Relaxed crystal structures

ZrTa2B4 (Immm), relaxed in r2SCAN:
{"group": "Immm", "cell": {"a": 3.162, "b": 3.373, "c": 14.168}, "sites": [["Zr", "2a", 0, 0, 0], ["Ta", "4j", 0.5, 0, 0.1865], ["B", "4i", 0, 0, 0.4341], ["B", "4j", 0.5, 0, 0.3647]]}

Nb4GaB (P4/mcc), relaxed in r2SCAN:
{"group": "P4/mcc", "cell": {"a": 6.044, "c": 5.054}, "sites": [["Nb", "8m", 0.1835, 0.3606, 0], ["Ga", "2a", 0, 0, 0.25], ["B", "2c", 0.5, 0.5, 0.25]]}

Nb4GaB (Cmcm), relaxed in r2SCAN:
{"group": "Cmcm", "cell": {"a": 3.371, "b": 32.956, "c": 3.294}, "sites": [["Nb", "4c", 0, 0.0388, 0.25], ["Nb", "4c", 0, 0.4092, 0.25], ["Ga", "4c", 0, 0.1331, 0.25], ["Nb", "4c", 0, 0.3225, 0.25], ["Nb", "4c", 0, 0.2258, 0.25], ["B", "4c", 0, 0.4845, 0.25]]}

WB4 (P63/mmc), relaxed in r2SCAN:
{"group": "P6_3/mmc", "cell": {"a": 2.992, "c": 11.809}, "sites": [["W", "2b", 0, 0, 0.25], ["B", "4e", 0, 0, 0.0693], ["B", "4f", "1/3", "2/3", 0.6202]]}

Ti3MoB4 (Pm), relaxed in r2SCAN:
{"group": "Pm", "cell": {"a": 4.537, "b": 3.05, "c": 6.021, "beta": 90.36}, "sites": [["Ti", "1a", 0, 0, 0], ["Ti", "1a", 0.2609, 0, 0.4938], ["Ti", "1b", 0.5048, 0.5, 0.8478], ["Mo", "1b", 0.7561, 0.5, 0.3512], ["B", "1a", 0.4788, 0, 0.1414], ["B", "1a", 0.7769, 0, 0.6408], ["B", "1b", 0.2776, 0.5, 0.2014], ["B", "1b", 0.9811, 0.5, 0.701]]}

Ti3MoB4 (Amm2), relaxed in r2SCAN:
{"group": "Amm2", "cell": {"a": 6.094, "b": 3.215, "c": 8.479}, "sites": [["Mo", "2a", 0, 0, 0.1455], ["Ti", "2b", 0.5, 0, 0.1485], ["Ti", "4c", 0.2511, 0, 0.8553], ["B", "2a", 0, 0, 0.4426], ["B", "2b", 0.5, 0, 0.4468], ["B", "4c", 0.2499, 0, 0.5606]]}

Nb4GaB (P4/mcc), relaxed in PBEsol:
{"group": "P4/mcc", "cell": {"a": 5.993, "c": 5.028}, "sites": [["Nb", "8m", 0.1835, 0.3611, 0], ["Ga", "2a", 0, 0, 0.25], ["B", "2c", 0.5, 0.5, 0.25]]}
